Relaxed structures: Ca3SSe2

The S and Se atoms of Ca3SSe2 were arranged in different patterns on the sites that they share. All patterns used one cell of 12 atoms with 6 of these sites, and the atoms and the lattice relaxed.

Ca3SSe2 (P-6m2), P-6m2 order with 38% unlike pairs, relaxed in PBE (VASP):
{"group": "P-6m2", "cell": {"a": 4.095, "c": 10.612}, "sites": [["Ca", "1b", 0, 0, 0.5], ["Ca", "2h", "1/3", "2/3", 0.1617], ["S", "1a", 0, 0, 0], ["Se", "2i", "2/3", "1/3", 0.3277]]}

Ca3SSe2 (P-6m2), P-6m2 order with 25% unlike pairs, relaxed in PBE (VASP):
{"group": "P-6m2", "cell": {"a": 4.102, "c": 21.129}, "sites": [["Ca", "2g", 0, 0, 0.2442], ["Ca", "2h", "1/3", "2/3", 0.0857], ["Ca", "2h", "1/3", "2/3", 0.4143], ["S", "2i", "2/3", "1/3", 0.1629], ["Se", "1a", 0, 0, 0], ["Se", "1b", 0, 0, 0.5], ["Se", "2i", "2/3", "1/3", 0.3311]]}

Ca3SSe2 (P-6m2), P-6m2 order with 19% unlike pairs, relaxed in PBE (VASP):
{"group": "P-6m2", "cell": {"a": 4.102, "c": 21.131}, "sites": [["Ca", "1a", 0, 0, 0], ["Ca", "1b", 0, 0, 0.5], ["Ca", "2h", "1/3", "2/3", 0.1589], ["Ca", "2h", "1/3", "2/3", 0.3304], ["S", "2i", "2/3", "1/3", 0.0818], ["Se", "2g", 0, 0, 0.2447], ["Se", "2i", "2/3", "1/3", 0.4135]]}
